Relaxed structures: amorphous Zn53In27Si20 oxide

A learned potential made each cell by melting and quenching, and DFT then relaxed it at 0 K.

A cell of the glass, with its volume free (In12O59Si9Zn23), relaxed in r2SCAN+rVV10:
103
Lattice="10.8618 0 0 0 10.8618 0 0 0 10.8618" pbc="T T T"
O 5.831 1.676 0.058
Zn 8.019 4.193 0.237
Zn 4.457 8.39 0.175
O 4.892 6.571 0.313
O 3.161 0.895 0.383
O 4.237 3.772 0.421
Zn 1.556 10.621 0.42
Zn 9.556 1.761 0.526
Zn 1.232 7.4 0.62
Si 8.547 7.37 0.737
Zn 7.834 10.504 0.872
Si 5.358 2.844 1.095
O 9.679 3.658 1.061
O 7.885 5.964 1.138
O 10.12 7.519 1.156
In 2.517 2.861 1.352
O 7.735 8.533 1.518
Zn 4.696 0.302 1.73
O 6.593 3.737 1.696
Zn 5.966 5.807 1.676
O 9.26 0.578 2.034
O 4.425 9.182 2.05
O 0.796 9.746 2.058
O 6.54 10.806 2.284
O 4.537 2.191 2.394
O 0.671 2.507 2.505
Si 10.342 3.672 2.52
O 1.901 7.035 2.498
O 0.249 5.075 2.846
Zn 10.517 8.307 2.823
O 2.85 4.39 2.878
In 6.265 8.792 3.004
In 2.61 9.232 2.983
Si 1.762 5.543 3.215
In 0.291 0.606 3.296
Zn 7.212 3.317 3.508
O 5.916 6.74 3.51
O 2.414 0.425 3.62
Zn 7.924 0.446 3.619
O 9.194 3.343 3.616
Zn 3.971 3.221 4.06
O 5.631 4.277 4.286
O 7.408 9.478 4.629
O 10.778 8.472 4.681
O 9.657 0.464 4.764
O 7.231 1.886 4.797
Si 5.827 5.772 4.838
O 1.85 5.699 4.854
O 3.069 8.938 4.942
O 5.248 0.011 5.257
Zn 9.15 2.328 5.352
O 9.63 5.332 5.486
Zn 9.627 7.244 5.631
In 3.207 0.145 5.685
O 3.834 2.318 5.732
O 0.406 2.719 5.746
O 7.191 5.804 5.727
In 1.917 7.576 5.767
Si 6.353 9.835 5.838
O 4.695 6.125 5.964
O 1.133 0.167 6.145
Zn 5.832 1.769 6.111
O 5.543 8.469 6.106
In 0.621 4.716 6.335
In 10.056 9.993 6.301
Si 8.389 5.042 6.506
O 8.287 3.452 6.8
Si 0.763 1.58 6.876
O 0.479 6.773 6.933
Si 4.843 7.364 7.045
O 8.899 8.414 7.033
O 7.027 10.461 7.164
Zn 3.641 3.157 7.496
O 3.29 7.599 7.481
O 10.178 1.233 7.624
O 1.945 2.024 7.9
O 8.69 5.769 7.929
O 3.367 10.434 7.91
O 5.276 2.001 8.053
O 0.221 4.134 8.299
O 5.863 7.323 8.32
O 0.2 9.364 8.32
Zn 9.456 3.112 8.388
O 3.369 4.76 8.447
In 10.1 7.391 8.558
In 2.208 8.888 8.734
In 7.074 9.194 8.823
Zn 7.149 6.095 9.075
Zn 6.674 2.576 9.225
Zn 10.056 10.822 9.222
Zn 1.68 5.15 9.338
In 4.402 0.579 9.433
Zn 1.074 2.542 9.556
O 1.006 6.939 9.639
O 6.501 4.481 9.74
O 8.479 2.538 9.88
Zn 4.564 5.132 9.905
O 8.385 7.526 9.938
O 8.382 10.351 9.93
O 5.443 9.724 10.038
O 0.292 0.978 10.459
O 1.469 3.884 10.803
O 2.472 8.904 10.804

A cell of the glass, with its volume free (In12O57Si8Zn23), relaxed in r2SCAN+rVV10:
100
Lattice="10.8376 0 0 0 10.8376 0 0 0 10.8376" pbc="T T T"
O 3.642 0.515 0.017
O 3.099 6.157 0.147
O 9.685 9.13 0.108
In 6.013 4.041 0.349
Si 7.488 6.986 0.27
In 7.722 10.011 0.385
O 6.155 6.081 0.519
Zn 9.842 4.61 0.653
O 7.383 2.602 0.787
Si 4.344 10.075 0.772
O 0.995 10.568 0.846
Zn 3.832 2.127 1.006
Zn 4.528 7.128 1.01
Zn 1.299 6.369 1.133
O 5.872 10.396 1.171
O 2.264 3.285 1.498
O 7.799 7.809 1.677
O 10.239 6.173 1.831
Zn 9.772 8.09 1.822
O 8.551 0.038 2.08
O 4.985 3.287 2.072
O 3.599 9.853 2.2
Zn 8.465 1.994 2.295
O 9.717 3.556 2.53
Zn 1.729 10.101 2.628
In 0.766 2.786 2.854
In 3.612 4.687 2.915
O 2.004 5.952 2.888
O 4.628 6.751 2.902
O 0.425 8.622 2.983
Zn 6.501 7.413 3.167
Zn 7.338 10.512 3.503
In 9.305 5.466 3.579
Zn 2.862 7.448 3.599
O 1.307 0.908 3.666
Zn 5.755 2.451 3.7
O 7.29 5.742 3.666
O 7.444 1.612 4.034
Zn 4.351 10.041 4.055
O 6.25 9.089 4.235
O 2.707 9.062 4.441
O 4.555 1.075 4.522
O 1.932 3.602 4.45
O 9.371 7.674 4.506
Si 10.626 8.736 4.479
O 4.692 3.968 4.585
O 10.171 10.292 4.661
Si 0.305 0.739 4.978
O 10.275 2.095 4.951
Zn 6.127 5.133 5.093
Zn 3.492 2.575 5.227
O 10.685 5.274 5.184
Si 1.253 4.563 5.617
In 8.395 2.161 5.903
O 7.511 4.051 5.869
O 2.361 5.733 5.923
O 0.575 8.385 5.895
In 5.952 8.256 6.229
O 4.883 6.43 6.25
Zn 2.562 8.894 6.349
O 1.122 0.431 6.381
Zn 4.964 0.592 6.486
In 9.867 6.928 6.475
O 4.388 9.621 6.503
O 1.115 3.615 6.916
O 7.619 6.855 6.941
O 9.081 0.214 7.053
O 6.711 1.213 7.092
O 3.873 2.112 7.11
Si 3.483 6.106 7.072
Zn 1.976 1.854 7.432
Zn 10.654 9.984 7.518
O 7.004 9.446 7.557
In 7.875 4.847 7.724
Si 7.645 0.06 7.775
O 2.901 7.479 7.778
O 8.993 2.899 7.864
O 9.881 5.508 7.993
O 3.65 4.942 8.18
O 9.926 8.217 8.191
Zn 4.833 3.283 8.32
Zn 8.027 8.07 8.473
In 10.781 3.689 8.689
O 6.618 3.853 9.056
O 0.75 10.316 9.201
O 1.686 2.493 9.264
O 7.774 0.313 9.405
Zn 10.424 6.789 9.52
In 8.144 2.344 9.721
Zn 2.853 7.704 9.688
In 2.583 4.326 10.121
O 7.116 8.221 10.115
O 4.328 3.232 10.246
O 0.666 5.223 10.196
Zn 1.769 0.913 10.298
O 9.943 2.984 10.489
O 8.655 6.063 10.458
O 1.074 8.011 10.573
Si 0.384 9.521 10.586
O 4.179 8.706 10.73

A cell of the glass, with its volume free (In12O59Si9Zn23), relaxed in r2SCAN+rVV10:
103
Lattice="10.8573 0 0 0 10.8573 0 0 0 10.8573" pbc="T T T"
O 4.183 4.679 0.012
Zn 4.288 2.738 0.221
In 8.239 2.976 0.223
In 8.923 6.34 0.182
Zn 0.585 8.902 0.199
Zn 3.178 0.049 0.53
In 1.011 3.061 0.78
Zn 1.233 6.122 0.809
O 10.621 7.352 1.012
O 4.983 10.709 1.02
O 2.827 2.023 1.189
Si 6.132 9.534 1.16
O 9.293 4.505 1.334
O 1.755 9.943 1.389
Zn 4.101 5.856 1.525
In 8.84 0.242 1.701
O 8.045 7.399 1.698
Zn 6.079 1.314 1.766
O 2.614 6.948 1.772
O 5.497 8.154 1.787
O 6.044 5.594 1.869
O 7.878 2.067 2.13
O 0.416 1.397 2.274
O 0.775 4.582 2.278
Si 6.614 7.058 2.339
O 7.077 10.217 2.329
O 10.251 9.868 2.457
Si 0.817 10.702 2.534
Si 10.021 4.634 2.796
Zn 10.07 7.843 2.941
Zn 3.349 2.51 3.103
O 3.679 4.495 3.127
Zn 2.449 8.535 3.059
O 5.296 2.248 3.244
Zn 5.604 4.273 3.358
O 9.581 5.964 3.558
O 9.763 3.344 3.734
In 2.254 5.872 3.818
O 1.67 10.265 3.837
O 0.932 7.498 3.93
Zn 7.949 2.694 3.959
O 6.68 7.205 3.951
O 3.594 7.505 4.193
Zn 0.573 2.568 4.273
O 7.069 4.334 4.574
O 2.391 1.958 4.66
Zn 5.751 1.255 4.926
Zn 8.347 6.652 4.852
O 9.367 8.455 4.913
O 1.131 4.5 4.969
In 5.213 8.314 5.023
O 4.89 10.402 5.081
O 7.798 1.038 5.185
Zn 8.279 9.991 5.203
O 10.668 1.248 5.533
Zn 0.322 7.903 5.701
In 1.528 0.152 5.758
Zn 3.261 2.76 6.175
O 5.167 2.675 6.263
O 6.915 8.833 6.274
In 6.224 4.662 6.432
O 5.037 6.431 6.383
Si 0.838 4.693 6.547
In 9.167 2.148 6.599
O 7.969 6.374 6.784
O 0.793 6.279 6.941
O 0.981 9.331 6.924
O 10.312 3.974 7.05
Zn 4.873 10.492 7.001
O 3.043 0.791 7.121
O 2.184 4.006 7.258
O 4.151 8.698 7.334
Si 7.5 7.826 7.431
O 7.68 3.367 7.491
Si 4.75 7.221 7.791
Zn 8.824 4.929 8.148
O 6.12 0.415 8.181
O 8.594 8.794 8.194
O 9.31 0.911 8.277
Zn 2.499 8.821 8.345
In 5.866 2.417 8.388
O 5.259 4.441 8.362
Zn 10.508 9.02 8.391
O 6.255 7.45 8.455
Si 2.619 1.049 8.687
O 1.031 1.375 8.73
O 3.6 6.687 8.774
Zn 0.641 6.266 8.929
In 3.18 4.642 8.997
O 9.628 6.384 9.124
O 3.533 2.31 9.199
In 7.67 10.433 9.222
O 1.105 8.081 9.388
Si 10.44 1.023 9.458
O 2.927 10.54 9.496
O 7.806 4.768 10.043
O 10.524 10.356 10.041
O 1.378 4.796 10.224
Zn 5.963 4.868 10.205
O 10.329 2.342 10.46
O 6.122 2.567 10.606
O 8.309 0.868 10.69
O 6.886 9.205 10.65

A cell of the glass, with its volume free (In12O60Si9Zn24), relaxed in r2SCAN+rVV10:
105
Lattice="10.9444 0 0 0 10.9444 0 0 0 10.9444" pbc="T T T"
O 7.896 4.666 0.103
O 6.803 1.801 0.299
O 1.806 1.945 0.492
O 6.933 7.912 0.472
O 0.133 6.683 0.765
Si 2.252 0.457 1.009
Zn 7.28 6.162 1.031
Zn 8.17 9.328 1.056
In 4.837 8.023 1.235
Zn 0.099 2.414 1.312
O 4.556 3.563 1.311
O 3.76 0.461 1.527
O 10.195 9.268 1.535
O 9.694 0.951 1.736
In 1.808 5.832 1.711
O 2.797 7.73 1.737
Zn 7.851 1.465 1.816
Zn 9.249 4.456 1.784
O 1.097 0.216 2.158
O 0.24 4.132 2.313
O 5.732 6.352 2.31
Zn 10.257 7.437 2.4
Si 10.527 10.661 2.407
In 4.783 1.862 2.625
O 8.737 6.22 2.696
Zn 4.568 4.904 2.797
O 6.419 0.584 2.926
O 8.247 3.118 2.888
O 7.584 9.176 2.944
O 4.985 9.192 3.03
O 2.752 5.189 3.374
Zn 7.058 7.351 3.407
Zn 2.988 8.692 3.381
Si 6.298 10.022 3.56
O 10.18 10.336 3.935
O 5.338 3.594 4.082
O 0.274 7.299 4.052
Zn 0.826 3.648 4.203
O 2.006 10.052 4.205
O 3.635 1.369 4.388
Si 8.695 2.8 4.421
O 10.275 2.397 4.514
In 9.455 6.098 4.911
Zn 6.483 4.902 5.028
Si 2.728 0.214 5.1
O 7.345 6.64 5.137
O 3.294 7.662 5.095
O 7.873 1.636 5.227
In 1.995 6.029 5.185
O 6.413 9.982 5.192
Zn 10.701 0.706 5.327
Zn 10.843 8.919 5.271
O 8.312 4.099 5.387
O 0.1 5.007 5.527
O 2.23 3.842 5.627
In 4.082 3.082 5.724
O 1.569 0.957 5.994
Zn 8.008 10.69 5.959
O 3.684 10.178 6.07
O 9.704 7.562 6.425
Si 3.025 8.659 6.371
O 9.817 10.404 6.54
O 5.288 4.811 6.618
O 1.42 8.773 6.642
Zn 7.788 7.479 6.905
O 4.732 1.772 7.127
In 7.75 2.539 7.149
Zn 5.51 9.851 7.101
Zn 0.901 4.413 7.247
O 2.032 6.056 7.391
O 3.988 8.28 7.624
O 7.106 8.954 7.841
O 7.659 0.664 7.9
Zn 1.224 1.001 7.906
In 0.31 7.449 7.948
Si 6.001 4.993 8.066
O 7.315 5.957 8.081
O 9.302 3.245 8.295
O 0.999 2.962 8.465
O 6.619 3.548 8.55
O 2.833 0.399 8.615
Si 4.241 1.216 8.568
In 9.181 10.279 8.612
O 10.478 5.651 8.723
O 5.209 10.862 8.906
In 3.384 6.593 9.031
O 10.539 0.961 9.121
Si 10.502 2.596 9.179
Zn 8.709 5.015 9.187
O 5.004 5.322 9.32
O 10.237 8.692 9.321
O 1.887 7.923 9.421
Zn 3.261 9.55 9.432
Zn 6.502 8.619 9.627
O 4.311 2.402 9.687
Zn 6.805 0.644 9.756
O 4.582 8.232 10.152
Zn 0.433 5.163 10.298
O 7.904 10.132 10.329
O 10.421 3.363 10.629
In 5.977 3.548 10.642
O 2.352 5.122 10.694
Zn 2.997 3.295 10.793
In 0.645 8.614 10.905
O 2.018 10.172 10.927

A cell of the glass, with its volume free (In12O59Si9Zn23), relaxed in r2SCAN+rVV10:
103
Lattice="10.8126 0 0 0 10.8126 0 0 0 10.8126" pbc="T T T"
Si 2.914 5.968 0.317
In 3.115 2.604 0.415
In 8.988 3.487 0.452
O 1.251 10.723 0.616
O 7.813 7.231 0.704
O 9.891 1.477 0.928
O 7.06 4.695 1.232
Zn 6.036 6.491 1.17
Si 6.076 3.373 1.258
O 10.367 6.622 1.446
O 7.126 2.19 1.582
In 7.821 0.206 1.685
O 3.511 1.081 1.697
Zn 4.91 9.13 1.74
Si 2.294 0.03 1.918
O 2.524 6.053 1.864
Si 8.94 7.284 1.877
O 9.125 8.886 2.183
O 2.977 9.398 2.219
O 1.594 3.25 2.32
O 9.738 3.94 2.281
O 4.925 3.692 2.401
In 0.771 5.179 2.559
O 6.284 10.137 2.749
O 5.461 7.416 2.803
In 10.612 2.003 2.985
Zn 8.103 4.605 3.085
O 1.44 0.668 3.159
O 8.435 6.535 3.248
O 9.232 0.307 3.349
Zn 2.734 2.337 3.595
Si 9.551 9.541 3.666
Zn 2.163 8.853 3.899
Si 5.194 3.487 4.015
O 0.208 9.049 4.034
Zn 6.7 8.464 4.085
O 6.77 3.844 4.22
Zn 5.541 0.276 4.29
O 4.59 2.008 4.316
O 0.207 5.646 4.49
In 4.54 6.604 4.491
O 9.767 2.729 4.738
O 8.501 8.872 4.737
O 4.281 4.545 4.864
Zn 9.476 6.981 4.949
O 2.742 7.335 4.991
O 1.93 2.982 5.316
O 5.472 9.359 5.344
O 2.459 10.087 5.366
O 6.866 0.807 5.58
Zn 8.376 1.887 5.63
O 6.289 6.658 5.615
Zn 2.15 1.137 5.908
In 0.074 3.995 5.871
Zn 7.128 4.979 5.896
Zn 1.243 6.657 5.906
Zn 0.777 9.468 6.212
O 10.591 7.826 6.408
Zn 3.937 9.662 6.512
Zn 3.107 4.2 6.573
O 9.04 5.577 6.585
O 0.428 0.542 6.673
Zn 6.969 9.994 6.729
O 7.447 3.311 6.8
O 3.82 0.83 6.99
Zn 6.11 1.848 7.059
O 1.288 5.171 7.208
O 8.767 0.759 7.504
Zn 5.955 7.228 7.48
Zn 9.142 7.393 7.592
O 3.972 5.721 7.703
Si 10.277 1.199 7.761
O 10.379 2.848 7.795
O 7.52 8.45 7.84
O 2.364 2.768 7.995
O 4.843 2.994 7.992
O 4.564 8.588 8.047
O 1.734 9.009 8.027
Si 3.67 1.843 8.237
O 6.196 0.263 8.309
In 8.46 4.362 8.302
In 2.907 7.378 8.361
O 6.835 5.745 8.66
In 1.035 3.995 9.003
Zn 0.244 9.279 9.079
Zn 7.693 1.014 9.241
In 5.122 4.732 9.194
O 10.686 0.478 9.262
O 9.712 8.018 9.444
Zn 4.838 10.2 9.399
O 3.669 1.075 9.663
O 7.953 2.871 9.669
O 10.064 4.84 9.822
In 7.54 8.657 9.95
O 1.919 6.914 10.189
O 2.64 4.498 10.397
Zn 10.714 6.652 10.353
O 1.108 2.41 10.471
O 8.192 10.508 10.568
Si 0.306 1.054 10.75
O 5.142 3.271 10.755
O 4.502 6.206 10.785
O 5.588 9.049 10.754

A cell of the glass, with its volume free (In12O60Si9Zn24), relaxed in r2SCAN+rVV10:
105
Lattice="10.9533 0 0 0 10.9533 0 0 0 10.9533" pbc="T T T"
O 10.391 10.737 0.283
O 6.926 10.593 0.435
Si 0.236 3.027 0.513
O 9.633 3.429 0.641
O 1.015 4.456 0.633
In 3.522 10.451 0.557
O 9.389 6.741 0.732
O 4.563 4.985 0.752
Si 7.911 6.115 0.765
O 6.249 2.709 0.918
Zn 10.695 8.214 1.018
O 6.735 7.226 1.084
In 2.584 5.608 1.392
Zn 0.774 0.344 1.648
Zn 10.582 5.523 1.593
In 8.611 10.649 1.557
O 1.927 9.888 1.826
O 0.545 2.166 1.915
O 7.792 5.022 1.984
O 1 6.996 2.004
Zn 5.841 4.251 2.132
Zn 5.935 1.287 2.188
O 4.7 10.719 2.329
O 3.695 7.16 2.368
O 9.645 9.153 2.391
O 7.713 0.882 2.929
O 2.41 4.023 2.995
Zn 6.556 7.136 3.045
In 2.105 8.381 3.227
O 4.876 2.807 3.271
Zn 0.568 3.369 3.54
O 10.46 5.053 3.476
Zn 8.678 4.358 3.557
O 5.767 5.468 3.638
O 5.946 8.81 3.818
Si 4.876 10.04 3.815
Si 3.448 3.179 3.942
Zn 3.987 6.123 4.021
Zn 9.108 8.451 4.031
O 3.441 9.534 4.448
O 0.242 8.303 4.497
O 2.783 1.853 4.627
Zn 7.316 1.15 4.745
O 7.674 3.223 4.664
Zn 0.448 6.313 4.739
O 7.92 7.123 4.687
O 5.49 0.233 4.814
O 3.727 4.294 5.149
O 2.445 6.836 5.171
O 10.83 2.943 5.317
In 5.931 4.301 5.379
O 0.93 10.611 5.547
Zn 6.336 8.027 5.624
Zn 1.108 1.531 5.692
Si 10.938 9.308 5.824
O 9.339 9.587 5.764
Zn 4.2 1.143 5.9
O 4.951 6.646 5.894
Zn 8.604 6.209 6.298
Zn 2.555 9.82 6.3
Zn 8.554 3.052 6.425
O 10.555 5.848 6.395
Si 3.469 6.955 6.486
O 7.742 1.194 6.644
O 5.094 2.715 6.644
O 7.334 4.814 6.813
Zn 3.453 3.659 7.108
O 0.623 8.573 7.1
O 6.446 9.159 7.121
Zn 8.128 10.29 7.128
In 0.244 4.039 7.2
O 3.424 8.374 7.246
O 1.793 2.556 7.322
O 3.451 0.192 7.485
O 3.097 5.766 7.561
Zn 6.357 1.926 7.881
O 9.521 3.235 8.056
O 8.723 7.026 8.05
In 10.713 7.193 8.361
In 4.769 9.609 8.357
O 10.773 10.907 8.516
Zn 6.715 5.306 8.576
Zn 7.309 8.08 8.713
O 0.876 5.422 8.805
Zn 9.961 1.604 8.92
O 5.926 0.364 9.014
In 2.236 1.335 9.017
O 5.784 6.953 9.019
O 6.234 3.41 9.146
Si 2.486 5.436 9.089
O 8.126 9.803 9.108
O 3.142 3.938 9.209
O 8.246 1.343 9.843
Si 7.279 0.017 9.866
Si 0.229 10.132 9.881
O 0.009 8.512 10.013
O 0.588 2.231 10.106
O 1.829 10.477 10.05
O 2.859 6.457 10.271
O 7.636 5.307 10.352
O 4.479 9.061 10.359
In 4.656 3.196 10.528
In 7.849 3.24 10.614
O 3.578 1.445 10.655
In 4.896 7.07 10.893
